Relaxed structures from a DFT study of N on O's site in amorphous In-Ga oxide (In:Ga = 2:1)

They can include metastable forms and reference structures, such as a clean host or a free molecule. Learned potentials proposed many of the starting structures, and made any amorphous part.

A periodic cell (Ga24In48NO107, charge +1), relaxed in r2SCAN:
180
Lattice="13.109 0 0 0 13.109 0 0 0 13.109" pbc="T T T"
In 10.469 1.149 0.115
O 5.674 6.71 0.084
O 6.349 0.984 0.156
O 1.806 10.098 0.242
In 0.332 11.534 0.336
O 8.873 12.652 0.427
In 4.327 1.061 0.582
O 7.107 4.286 0.745
O 1.12 5.054 0.674
O 3.542 12.267 0.729
O 1.101 2.238 0.93
O 8.807 2.203 0.86
O 4.308 3.232 0.871
Ga 10.723 9.192 0.879
O 11.512 7.493 0.982
O 10.819 4.672 1.132
In 7.083 9.763 1.098
In 12.749 3.829 1.508
In 0.619 7.133 1.529
O 12.008 10.326 1.616
O 4.883 9.513 1.725
O 9.23 9.997 1.738
In 7.528 0.502 1.862
In 8.956 4.046 1.901
In 2.786 4.503 1.871
In 4.777 7.394 1.85
O 8.909 6.247 1.992
O 6.531 11.684 1.994
In 10.358 11.883 1.958
O 11.371 0.626 2.093
Ga 5.878 3.832 2.104
O 2.763 6.778 2.14
O 1.01 12.418 2.095
Ga 2.8 12.378 2.425
Ga 10.802 6.438 2.45
O 6.722 7.847 2.487
In 0.376 1.217 2.609
O 3.701 0.888 2.723
O 12.658 5.744 2.741
O 4.597 4.953 2.919
O 6.34 2.172 2.966
O 0.834 8.618 2.956
O 1.694 3.429 3.215
O 12.138 2.859 3.287
O 10.551 8.265 3.325
O 7.106 4.766 3.369
Ga 7.638 6.556 3.388
O 8.92 13.106 3.388
O 9.329 3.105 3.648
In 5.467 10.781 3.554
Ga 9.399 9.742 3.727
In 12.496 9.863 3.7
O 3.345 11.181 3.694
In 10.496 1.484 3.871
In 2.318 7.694 4.032
O 10.742 11.035 3.974
O 7.673 10.368 4.151
O 10.559 5.728 4.254
In 4.915 1.206 4.398
In 12.313 4.569 4.541
O 1.016 0.981 4.557
In 7.587 3.158 4.661
Ga 4.455 5.444 4.74
O 4.275 7.259 4.652
Ga 1.961 2.632 4.84
O 0.525 11.338 4.799
O 5.863 12.539 4.904
O 7.686 7.051 5.162
Ga 2.256 10.879 5.182
In 8.018 12.316 5.203
O 1.172 6.462 5.253
In 10.505 7.474 5.345
O 3.118 4.382 5.453
O 5.28 9.816 5.477
O 11.468 0.843 5.588
O 2.381 9.086 5.636
O 12.19 8.775 5.691
O 9.437 9.258 5.661
Ga 13.099 12.921 5.741
O 3.36 1.79 5.806
O 6.001 2.4 5.817
O 8.654 1.361 5.854
O 0.704 3.627 5.873
In 7.34 9.158 5.926
O 11.196 3.708 6.153
O 7.992 4.373 6.349
O 5.389 5.232 6.301
Ga 1.64 5.147 6.507
In 4.301 8.374 6.64
In 11.023 10.408 6.624
O 2.987 11.769 6.603
Ga 7.02 5.998 6.678
O 9.548 11.913 6.691
In 0.797 7.969 6.793
Ga 10.063 0.543 6.944
In 5.109 11.568 6.876
In 4.391 3.369 7.014
O 7.14 11.111 6.972
O 9.747 6.792 7.131
O 0.762 0.877 7.223
In 12.502 2.521 7.19
O 12.33 11.911 7.176
In 9.837 4.679 7.25
O 6.389 7.853 7.327
In 7.496 2.3 7.468
In 2.83 0.524 7.584
O 0.269 6.008 7.575
O 2.907 7.37 7.779
O 4.936 0.256 7.97
O 0.767 9.643 7.961
O 2.703 4.57 8.07
O 11.106 1.268 8.302
O 4.387 10.004 8.342
O 8.495 0.597 8.378
O 10.682 9.332 8.432
O 5.89 3.133 8.54
O 8.866 3.402 8.714
O 7.116 5.802 8.661
Ga 10.364 7.493 8.74
O 3.347 2.159 8.823
In 8.016 11.687 8.783
In 12.856 13.044 8.931
In 2.429 10.401 8.986
N 0.183 3.177 9.107
O 10.671 5.429 9.08
Ga 3.021 6.13 9.084
Ga 6.99 7.718 9.151
O 1.941 12.495 9.306
Ga 2.038 3.278 9.36
In 12.743 5.391 9.468
In 12.491 9.564 9.538
O 7.437 9.661 9.462
Ga 6.063 4.585 9.775
In 5.36 1.183 9.879
In 9.536 1.786 9.879
O 8.826 7.483 9.859
O 11.928 7.531 9.903
O 13.09 1.963 9.99
O 4.466 5.564 10.135
O 12.043 11.523 10.099
O 6.325 12.22 10.07
In 8.947 5.172 10.21
O 1.563 6.069 10.205
In 5.485 10.208 10.292
O 5.654 8.005 10.422
O 1.211 9.574 10.53
O 9.054 11.39 10.812
O 7.615 1.319 10.876
O 3.595 11.05 10.992
O 5.572 3.079 11.062
In 8.804 9.266 11.106
Ga 2.666 12.674 11.084
O 10.636 0.696 11.181
O 2.009 3.495 11.264
O 7.178 5.08 11.252
Ga 10.763 11.973 11.31
O 9.522 3.405 11.418
O 3.878 0.912 11.497
O 12.414 5.211 11.632
Ga 4.639 6.982 11.679
In 0.599 1.954 12.047
In 3.953 3.861 11.954
Ga 1.422 5.606 12.007
In 11.558 7.197 11.959
Ga 1.804 8.823 12.039
In 7.343 12.536 11.964
O 1.097 13.003 11.999
O 9.765 5.984 12.089
O 3.608 8.47 12.149
O 10.75 9.221 12.087
In 7.423 2.838 12.299
Ga 10.862 4.308 12.362
O 6.188 10.671 12.386
O 3.287 5.733 12.489
O 0.71 7.405 12.533
O 11.87 2.724 12.847
O 8.044 8.446 12.842
O 11.474 12.151 13.003
In 7.755 6.378 13.055
In 4.035 10.411 13.098

A periodic cell (Ga24In48NO107, charge +1), relaxed in HSE06:
180
Lattice="13.109 0 0 0 13.109 0 0 0 13.109" pbc="T T T"
O 5.669 6.679 0.036
In 10.471 1.143 0.116
O 6.37 0.977 0.158
O 1.812 10.155 0.227
In 0.344 11.583 0.34
O 8.88 12.648 0.429
In 4.358 1.063 0.559
O 1.141 5.053 0.697
O 3.571 12.284 0.709
O 8.812 2.204 0.843
O 7.097 4.271 0.755
O 1.054 2.267 0.909
O 4.292 3.221 0.857
Ga 10.748 9.19 0.901
O 11.513 7.481 1
O 10.794 4.656 1.118
In 7.088 9.788 1.085
In 12.721 3.834 1.47
In 0.615 7.093 1.57
O 12.025 10.337 1.621
In 4.751 7.435 1.737
O 4.908 9.533 1.694
O 9.243 9.99 1.738
In 7.54 0.494 1.86
In 8.943 4.03 1.904
In 2.782 4.452 1.907
O 8.896 6.228 2.01
O 6.555 11.674 2.012
In 10.368 11.873 1.952
O 11.374 0.608 2.076
Ga 5.879 3.806 2.126
O 1.046 12.477 2.072
O 2.802 6.761 2.17
Ga 2.833 12.391 2.402
Ga 10.783 6.439 2.466
O 6.674 7.788 2.451
In 0.417 1.262 2.617
O 3.754 0.877 2.709
O 12.636 5.704 2.748
O 6.365 2.149 2.969
O 4.564 4.832 2.986
O 0.835 8.586 2.97
O 12.12 2.846 3.243
O 1.71 3.339 3.213
O 10.547 8.255 3.33
O 7.106 4.74 3.372
Ga 7.596 6.537 3.39
O 8.92 13.096 3.386
O 9.331 3.083 3.642
In 5.481 10.791 3.564
Ga 9.41 9.737 3.73
In 12.522 9.874 3.701
O 3.363 11.176 3.657
In 10.494 1.454 3.837
In 2.348 7.71 4.046
O 10.754 11.019 3.957
O 7.684 10.358 4.159
O 10.561 5.742 4.274
In 4.931 1.207 4.4
In 12.23 4.497 4.53
O 0.998 0.998 4.571
In 7.601 3.151 4.672
O 4.253 7.229 4.732
Ga 4.42 5.417 4.767
O 0.547 11.353 4.775
Ga 1.961 2.637 4.877
O 5.879 12.542 4.905
O 7.638 7.044 5.161
Ga 2.28 10.904 5.157
In 8.02 12.311 5.2
O 1.223 6.512 5.297
In 10.549 7.489 5.352
O 3.082 4.359 5.486
O 5.291 9.819 5.477
O 11.45 0.838 5.561
O 2.397 9.118 5.63
O 12.206 8.801 5.685
O 9.438 9.244 5.661
Ga 13.089 12.93 5.724
O 3.374 1.78 5.798
O 6.01 2.398 5.819
O 8.636 1.356 5.865
O 0.662 3.644 5.86
In 7.339 9.152 5.923
O 11.176 3.693 6.19
O 7.993 4.382 6.349
O 5.372 5.19 6.315
Ga 1.602 5.153 6.515
O 3.032 11.82 6.538
In 4.298 8.391 6.649
In 11.014 10.41 6.623
Ga 6.986 5.989 6.676
O 9.55 11.918 6.665
In 0.82 7.997 6.801
Ga 10.062 0.547 6.925
In 5.121 11.581 6.88
In 4.384 3.346 7.026
O 7.143 11.109 6.978
O 9.808 6.791 7.126
O 12.327 11.909 7.147
O 0.756 0.878 7.225
In 12.501 2.525 7.215
In 9.825 4.692 7.26
O 6.382 7.862 7.328
In 7.498 2.304 7.469
In 2.832 0.516 7.582
O 0.267 6.041 7.6
O 2.913 7.448 7.845
O 4.927 0.247 8.005
O 0.782 9.651 7.982
O 2.676 4.603 8.078
O 11.107 1.25 8.29
O 4.384 10.042 8.342
O 8.493 0.593 8.382
O 10.722 9.325 8.418
O 5.896 3.124 8.55
O 8.869 3.398 8.705
O 7.105 5.812 8.658
Ga 10.37 7.498 8.747
O 3.327 2.188 8.756
In 8.008 11.692 8.786
In 12.857 13.027 8.899
In 2.439 10.372 9.024
N 0.174 3.172 9.12
O 10.662 5.432 9.095
Ga 2.995 6.15 9.089
Ga 6.98 7.73 9.147
Ga 2.032 3.295 9.349
O 1.944 12.474 9.295
In 12.733 5.393 9.479
In 12.506 9.555 9.544
O 7.441 9.668 9.472
Ga 6.053 4.591 9.775
O 8.821 7.498 9.848
In 5.388 1.187 9.883
In 9.521 1.787 9.871
O 11.911 7.539 9.934
O 13.08 1.976 9.977
O 4.465 5.596 10.117
O 12.057 11.521 10.089
O 6.35 12.222 10.076
In 8.94 5.182 10.211
O 1.544 6.048 10.224
In 5.499 10.234 10.281
O 5.634 8.04 10.405
O 1.224 9.519 10.537
O 9.068 11.373 10.808
O 7.59 1.334 10.872
O 3.599 11.04 10.986
O 5.554 3.1 11.07
In 8.794 9.261 11.119
Ga 2.678 12.677 11.066
O 10.585 0.691 11.185
O 2.034 3.454 11.246
O 7.18 5.077 11.243
Ga 10.771 11.978 11.295
O 9.504 3.414 11.399
O 3.918 0.884 11.468
O 12.396 5.225 11.65
Ga 4.634 6.996 11.644
In 0.594 1.967 12.027
In 3.943 3.88 11.96
Ga 1.422 5.65 12.034
In 11.534 7.188 11.979
In 7.363 12.548 11.958
O 1.124 13.033 11.993
O 9.741 5.987 12.096
Ga 1.805 8.836 12.081
O 10.724 9.191 12.115
O 3.609 8.466 12.216
In 7.42 2.848 12.294
Ga 10.838 4.302 12.353
O 6.198 10.7 12.38
O 3.282 5.747 12.46
O 0.718 7.416 12.586
O 11.852 2.72 12.815
O 7.997 8.449 12.834
O 11.491 12.145 12.981
In 7.747 6.379 13.066
In 4.051 10.436 13.081

A periodic cell (Ga24In48NO107, net moment 1 μB), relaxed in r2SCAN:
180
Lattice="13.109 0 0 0 13.109 0 0 0 13.109" pbc="T T T"
In 10.448 1.147 0.095
O 5.701 6.744 0.063
O 6.316 0.948 0.161
O 1.606 9.824 0.232
In 3.704 10.231 0.196
In 0.268 11.381 0.435
O 8.899 12.685 0.487
In 4.282 0.909 0.589
O 0.983 5.052 0.605
O 8.77 2.187 0.802
O 4.237 3.06 0.768
O 7.106 4.275 0.819
Ga 10.497 9.161 0.891
O 3.481 12.157 0.923
O 1.024 2.072 1.04
O 11.384 7.507 0.999
O 10.865 4.652 1.086
In 7.072 9.732 1.158
In 0.526 7.202 1.435
In 12.779 3.778 1.559
O 11.876 10.278 1.625
In 2.741 4.63 1.669
O 4.871 9.455 1.715
In 9.037 3.982 1.793
O 9.147 10.117 1.822
In 7.479 0.488 1.878
Ga 5.699 3.716 1.895
In 4.805 7.311 1.887
O 2.655 6.87 1.955
O 6.459 11.682 2.006
In 10.339 11.916 1.987
O 8.854 6.091 2.125
O 11.249 0.682 2.175
O 0.914 12.288 2.221
O 4.611 5.109 2.454
Ga 10.762 6.458 2.515
O 6.768 7.898 2.485
Ga 2.711 12.435 2.58
In 0.195 1.106 2.678
O 12.617 5.815 2.713
O 3.658 0.921 2.796
O 6.282 2.266 2.968
O 0.762 8.612 2.96
O 1.614 3.661 3.124
O 12.066 2.885 3.342
O 10.314 8.243 3.329
O 8.838 0.081 3.442
Ga 7.627 6.633 3.466
O 9.204 3.219 3.639
In 5.464 10.8 3.622
In 12.498 9.933 3.681
O 6.652 5.043 3.792
Ga 9.347 9.814 3.771
O 3.351 11.183 3.76
In 2.305 7.602 3.893
In 10.377 1.589 3.989
O 10.74 11.079 3.998
O 7.634 10.459 4.224
O 10.613 5.765 4.329
O 4.338 7.18 4.272
O 1.075 1.039 4.526
In 4.882 1.267 4.469
In 12.41 4.646 4.506
Ga 4.851 5.372 4.466
Ga 2.111 2.735 4.671
In 7.484 3.305 4.655
O 3.712 4.008 4.948
O 0.566 11.336 4.868
O 5.816 12.566 4.96
O 1.253 6.391 5.203
O 7.794 7.187 5.207
Ga 2.289 10.797 5.228
In 7.982 12.417 5.266
In 10.361 7.515 5.371
O 2.427 8.971 5.52
O 5.264 9.722 5.547
O 11.536 0.912 5.603
O 12.125 8.813 5.579
O 9.432 9.367 5.701
O 0.849 3.674 5.789
Ga 0.054 12.956 5.755
O 8.762 1.471 5.873
O 3.312 1.734 5.874
O 6.042 2.42 5.865
In 7.364 9.27 6.027
O 11.273 3.799 6.138
O 5.289 5.745 6.324
O 7.964 4.465 6.381
In 4.448 7.934 6.403
Ga 1.444 5.221 6.622
In 0.758 8.083 6.593
In 11.032 10.474 6.588
Ga 7.081 6.115 6.746
O 2.968 11.654 6.699
O 9.57 11.995 6.664
Ga 10.116 0.594 6.99
In 4.326 3.444 6.955
O 7.149 11.218 7.015
In 5.094 11.509 6.966
In 12.557 2.52 7.098
O 0.804 0.87 7.244
In 9.871 4.72 7.24
O 9.623 6.844 7.177
O 12.318 11.968 7.179
O 6.508 7.935 7.411
In 7.504 2.363 7.493
O 0.173 6.284 7.506
In 2.854 0.515 7.629
O 2.837 4.812 7.729
O 0.724 9.706 7.82
O 3.04 7.65 7.918
O 4.937 0.293 7.978
O 11.189 1.331 8.331
O 8.518 0.651 8.384
O 10.74 9.348 8.356
O 5.836 3.248 8.459
O 4.529 10.178 8.554
O 8.905 3.433 8.701
N 0.257 3.715 8.688
O 7.139 5.848 8.746
In 2.502 10.231 8.741
Ga 10.282 7.575 8.775
O 3.221 2.255 8.857
In 7.992 11.763 8.856
Ga 3.045 6.168 9.005
In 12.931 12.977 8.953
O 10.639 5.535 9.075
Ga 7.012 7.794 9.237
O 2.085 12.315 9.318
In 12.737 5.632 9.423
In 12.54 9.568 9.472
O 7.439 9.751 9.504
Ga 1.634 2.809 9.571
Ga 6.031 4.604 9.759
In 5.246 1.145 9.893
In 9.61 1.817 9.886
O 11.879 7.616 9.947
O 8.812 7.579 9.969
O 0.514 1.435 10.143
O 4.454 5.592 10.128
O 12.127 11.473 10.149
In 8.93 5.2 10.211
O 1.614 6.132 10.178
O 6.296 12.32 10.16
O 1.33 9.507 10.372
In 5.508 10.245 10.445
O 5.73 8.025 10.557
O 9.122 11.487 10.776
O 7.763 1.34 10.94
O 5.536 2.994 10.996
Ga 2.65 12.515 11.114
O 10.752 0.707 11.163
O 7.165 4.95 11.282
In 8.627 9.407 11.291
Ga 10.835 11.97 11.324
O 9.587 3.424 11.38
O 1.789 3.458 11.368
O 3.757 11.036 11.363
O 3.741 0.909 11.527
O 12.372 5.228 11.535
Ga 4.618 6.894 11.68
In 3.814 3.627 11.834
Ga 1.351 5.458 11.925
Ga 1.74 8.659 11.885
In 11.442 7.237 11.973
In 7.456 12.585 11.977
O 9.721 5.953 12.115
O 10.679 9.311 12.114
In 0.537 1.654 12.191
O 3.52 8.32 12.156
O 1.183 12.734 12.197
In 7.411 2.878 12.258
Ga 10.932 4.286 12.322
O 6.801 10.535 12.279
O 0.581 7.338 12.437
O 3.263 5.516 12.509
O 11.891 2.681 12.858
O 11.493 12.212 13.046
In 7.757 6.357 13.105
O 8.316 8.363 13.103

A periodic cell (Ga24In48NO107, net moment 1 μB), relaxed in HSE06:
180
Lattice="13.109 0 0 0 13.109 0 0 0 13.109" pbc="T T T"
O 5.68 6.683 0.039
In 10.441 1.128 0.084
O 6.325 0.939 0.182
O 1.612 9.852 0.231
In 3.701 10.23 0.191
In 0.272 11.397 0.447
O 8.902 12.681 0.511
In 4.298 0.913 0.578
O 0.983 5.041 0.621
O 8.787 2.192 0.786
O 4.25 3.058 0.754
O 7.127 4.27 0.812
Ga 10.563 9.173 0.912
O 3.517 12.158 0.909
O 0.988 2.064 1.038
O 11.386 7.495 1.023
O 10.868 4.62 1.053
In 7.064 9.729 1.145
In 12.77 3.763 1.547
In 0.516 7.15 1.466
O 11.909 10.291 1.642
In 2.746 4.629 1.679
O 4.881 9.437 1.677
In 9.055 3.976 1.785
In 4.805 7.303 1.85
O 9.166 10.077 1.812
In 7.484 0.476 1.883
Ga 5.708 3.713 1.883
O 2.657 6.859 1.974
O 6.485 11.655 2.03
In 10.336 11.9 1.978
O 11.258 0.651 2.169
O 8.876 6.075 2.157
O 0.953 12.31 2.206
O 4.621 5.108 2.437
O 6.764 7.86 2.449
Ga 10.754 6.478 2.561
Ga 2.748 12.433 2.56
In 0.201 1.099 2.678
O 12.585 5.775 2.732
O 3.698 0.908 2.789
O 6.29 2.277 2.966
O 0.737 8.578 2.969
O 1.633 3.634 3.103
O 12.049 2.867 3.32
O 8.826 0.085 3.448
O 10.335 8.245 3.364
Ga 7.624 6.634 3.472
O 9.205 3.196 3.626
In 5.484 10.815 3.644
In 12.513 9.935 3.7
O 3.374 11.181 3.744
O 6.653 5.047 3.797
Ga 9.356 9.812 3.776
In 2.325 7.637 3.89
In 10.372 1.559 3.961
O 10.745 11.07 3.97
O 7.648 10.457 4.242
O 4.347 7.199 4.269
Ga 4.855 5.396 4.444
O 10.618 5.788 4.378
O 1.059 1.063 4.528
In 4.897 1.276 4.465
In 12.337 4.588 4.508
Ga 2.099 2.757 4.671
In 7.498 3.321 4.653
O 0.579 11.358 4.849
O 3.698 4.055 4.934
O 5.832 12.582 4.958
O 1.326 6.452 5.239
O 7.773 7.206 5.208
Ga 2.304 10.826 5.216
In 7.982 12.422 5.272
In 10.403 7.543 5.404
O 2.436 9.007 5.509
O 11.521 0.92 5.587
O 12.146 8.842 5.6
O 5.279 9.732 5.56
O 9.441 9.373 5.712
Ga 0.041 12.971 5.745
O 6.049 2.443 5.845
O 0.821 3.708 5.769
O 8.736 1.476 5.887
O 3.323 1.779 5.858
In 7.376 9.283 6.042
O 11.26 3.791 6.176
O 5.294 5.753 6.312
O 7.967 4.482 6.375
In 4.456 7.936 6.39
Ga 1.45 5.24 6.61
In 0.79 8.1 6.598
In 11.024 10.488 6.61
O 9.582 12.015 6.621
Ga 7.081 6.13 6.74
O 2.99 11.701 6.664
In 4.359 3.509 6.897
Ga 10.104 0.611 6.975
O 7.15 11.234 7.034
In 5.092 11.508 6.979
In 12.558 2.53 7.12
O 0.796 0.881 7.239
In 9.855 4.727 7.25
O 9.646 6.844 7.178
O 12.332 11.968 7.167
O 6.511 7.95 7.411
In 7.494 2.365 7.494
O 0.197 6.302 7.517
In 2.849 0.536 7.591
O 2.827 4.782 7.727
O 0.758 9.693 7.85
O 3.072 7.618 7.9
O 4.919 0.29 7.967
O 11.183 1.329 8.316
O 10.775 9.327 8.345
O 8.508 0.653 8.391
O 5.819 3.274 8.424
O 4.508 10.21 8.574
O 8.896 3.426 8.69
N 0.261 3.715 8.704
O 7.135 5.862 8.745
Ga 10.28 7.573 8.785
In 2.499 10.244 8.797
O 3.203 2.2 8.901
In 7.937 11.799 8.893
In 12.936 12.968 8.944
Ga 3.039 6.147 8.995
O 10.634 5.539 9.08
Ga 6.999 7.807 9.239
O 2.077 12.314 9.32
In 12.738 5.642 9.42
In 12.55 9.55 9.475
O 7.418 9.776 9.524
Ga 1.623 2.782 9.597
Ga 6.03 4.603 9.739
In 5.121 1.141 9.876
In 9.62 1.816 9.88
O 8.799 7.602 9.956
O 11.867 7.613 9.973
O 0.491 1.419 10.15
O 4.455 5.591 10.128
O 12.114 11.46 10.119
In 8.932 5.201 10.215
O 1.612 6.11 10.178
O 6.267 12.367 10.179
O 1.319 9.484 10.395
O 5.708 8.042 10.546
In 5.505 10.267 10.454
O 9.118 11.476 10.781
O 7.853 1.322 11.006
O 5.517 2.956 10.976
Ga 2.629 12.499 11.123
O 10.757 0.701 11.157
O 9.614 3.439 11.339
O 7.166 4.899 11.256
In 8.612 9.411 11.297
Ga 10.835 11.973 11.302
O 1.804 3.436 11.381
O 3.735 11.015 11.354
O 3.723 0.875 11.544
O 12.369 5.229 11.533
Ga 4.609 6.904 11.664
In 3.826 3.648 11.834
Ga 1.347 5.454 11.934
Ga 1.725 8.653 11.919
In 11.424 7.215 11.993
In 7.455 12.596 11.988
O 9.693 5.956 12.118
O 10.647 9.263 12.144
In 0.531 1.645 12.191
In 7.421 2.872 12.248
O 3.505 8.308 12.173
O 1.168 12.733 12.202
Ga 10.944 4.26 12.306
O 6.785 10.576 12.282
O 3.245 5.509 12.504
O 0.575 7.329 12.472
O 11.886 2.651 12.841
O 8.197 8.355 13.049
O 11.483 12.176 13.031
In 7.739 6.348 13.101

A periodic cell (Ga24In48NO107, charge -1), relaxed in r2SCAN:
180
Lattice="13.109 0 0 0 13.109 0 0 0 13.109" pbc="T T T"
O 8.327 8.358 0.029
In 10.455 1.156 0.106
O 5.688 6.772 0.097
O 6.324 0.924 0.159
O 1.581 9.802 0.22
In 3.675 10.218 0.217
In 0.282 11.396 0.427
O 8.914 12.696 0.499
In 4.296 0.862 0.614
O 0.99 5.038 0.571
O 8.762 2.194 0.789
O 4.242 3.013 0.754
O 7.097 4.274 0.811
Ga 10.473 9.161 0.92
O 1.014 2.079 1.006
O 11.38 7.515 1.003
O 3.438 12.141 0.957
O 10.851 4.651 1.088
In 7.06 9.727 1.178
In 0.537 7.227 1.407
In 12.777 3.798 1.547
In 2.758 4.609 1.617
O 11.874 10.286 1.628
O 4.863 9.457 1.718
In 9.02 3.986 1.793
O 9.135 10.152 1.832
In 7.483 0.493 1.891
Ga 5.689 3.696 1.878
In 4.771 7.316 1.934
O 2.631 6.834 1.967
O 6.443 11.693 2.012
In 10.352 11.933 2.008
O 8.85 6.092 2.117
O 11.249 0.708 2.179
O 0.893 12.291 2.227
O 4.619 5.094 2.434
Ga 10.776 6.444 2.507
O 6.743 7.915 2.522
Ga 2.686 12.44 2.629
In 0.202 1.136 2.667
O 12.65 5.817 2.665
O 3.679 0.902 2.808
O 6.294 2.264 2.961
O 0.758 8.566 2.994
O 1.667 3.655 3.111
O 12.102 2.918 3.347
O 10.255 8.241 3.305
O 8.85 0.098 3.449
Ga 7.638 6.643 3.458
O 9.196 3.227 3.636
In 5.452 10.82 3.637
In 12.517 9.941 3.669
O 6.671 5.05 3.779
Ga 9.339 9.828 3.776
O 3.341 11.167 3.777
In 10.408 1.636 4.007
In 2.173 7.372 3.96
O 10.746 11.081 4.005
O 7.626 10.485 4.23
O 10.676 5.777 4.311
O 4.255 7.115 4.257
O 1.121 0.99 4.489
In 4.879 1.313 4.489
In 12.537 4.715 4.523
Ga 4.874 5.338 4.461
Ga 2.134 2.72 4.671
In 7.481 3.316 4.662
O 3.864 3.867 4.894
O 0.588 11.304 4.88
O 5.809 12.586 4.973
O 7.835 7.197 5.195
Ga 2.302 10.722 5.246
O 1.06 6.239 5.298
In 7.981 12.444 5.273
In 10.318 7.509 5.354
O 12.084 8.827 5.536
O 2.397 8.876 5.507
O 5.249 9.704 5.548
O 11.559 0.9 5.592
O 9.417 9.378 5.701
Ga 0.084 12.948 5.743
O 0.875 3.599 5.758
O 8.802 1.474 5.878
O 3.309 1.692 5.9
O 6.08 2.4 5.887
In 7.35 9.285 6.025
O 11.303 3.812 6.113
O 5.338 5.805 6.281
O 7.99 4.479 6.378
In 4.434 7.891 6.382
In 0.683 8.077 6.559
In 11.03 10.474 6.571
Ga 7.122 6.137 6.75
O 2.978 11.615 6.705
O 9.56 11.991 6.693
Ga 10.146 0.586 6.978
In 4.259 3.428 7.005
Ga 1.183 5.025 6.99
O 7.144 11.231 7.01
In 5.096 11.538 6.981
In 12.563 2.528 7.132
O 0.811 0.846 7.237
In 9.908 4.717 7.233
O 9.612 6.839 7.178
O 12.306 11.972 7.165
O 6.54 7.945 7.417
In 7.511 2.381 7.493
O 2.949 5.043 7.587
O 0.054 6.452 7.608
In 2.857 0.513 7.678
O 0.73 9.718 7.788
O 4.94 0.316 8.037
O 3.14 7.819 8.037
O 11.186 1.323 8.334
O 10.758 9.336 8.334
O 8.498 0.654 8.389
O 5.838 3.279 8.453
N 0.386 3.911 8.451
O 4.575 10.258 8.599
O 8.917 3.437 8.694
In 2.546 10.138 8.697
O 3.15 2.354 8.779
O 7.148 5.857 8.754
Ga 10.297 7.568 8.775
In 8.025 11.747 8.844
In 12.963 12.948 8.942
Ga 3.064 6.247 8.997
O 10.618 5.544 9.088
Ga 7.026 7.809 9.243
O 2.104 12.285 9.314
In 12.561 9.553 9.446
Ga 1.524 2.884 9.479
In 12.713 5.605 9.464
O 7.465 9.755 9.511
Ga 6.009 4.628 9.76
In 5.39 1.125 9.94
In 9.599 1.815 9.873
O 8.824 7.586 9.977
O 11.857 7.634 9.985
O 0.511 1.443 10.1
O 4.465 5.648 10.122
O 12.135 11.46 10.147
In 8.907 5.216 10.204
O 1.632 6.167 10.182
O 6.344 12.29 10.181
O 1.35 9.509 10.353
In 5.53 10.246 10.476
O 5.773 8.036 10.597
O 9.137 11.488 10.783
O 7.694 1.355 10.906
O 5.536 3.019 10.988
Ga 2.674 12.519 11.097
O 10.712 0.705 11.169
O 1.737 3.468 11.316
O 7.149 4.976 11.289
In 8.634 9.402 11.311
Ga 10.851 11.968 11.325
O 9.554 3.421 11.378
O 3.792 11.058 11.41
O 3.769 0.929 11.518
O 12.343 5.232 11.549
Ga 4.63 6.877 11.691
In 3.76 3.506 11.805
Ga 1.384 5.447 11.907
Ga 1.736 8.643 11.858
In 11.421 7.244 11.987
In 7.492 12.576 11.99
In 0.528 1.666 12.148
O 9.701 5.949 12.122
O 10.665 9.329 12.144
In 7.409 2.899 12.249
O 3.51 8.296 12.158
O 1.202 12.746 12.18
Ga 10.904 4.289 12.32
O 6.835 10.528 12.299
O 0.576 7.332 12.421
O 3.291 5.438 12.501
O 11.879 2.689 12.838
O 11.515 12.234 13.043
In 7.737 6.36 13.107
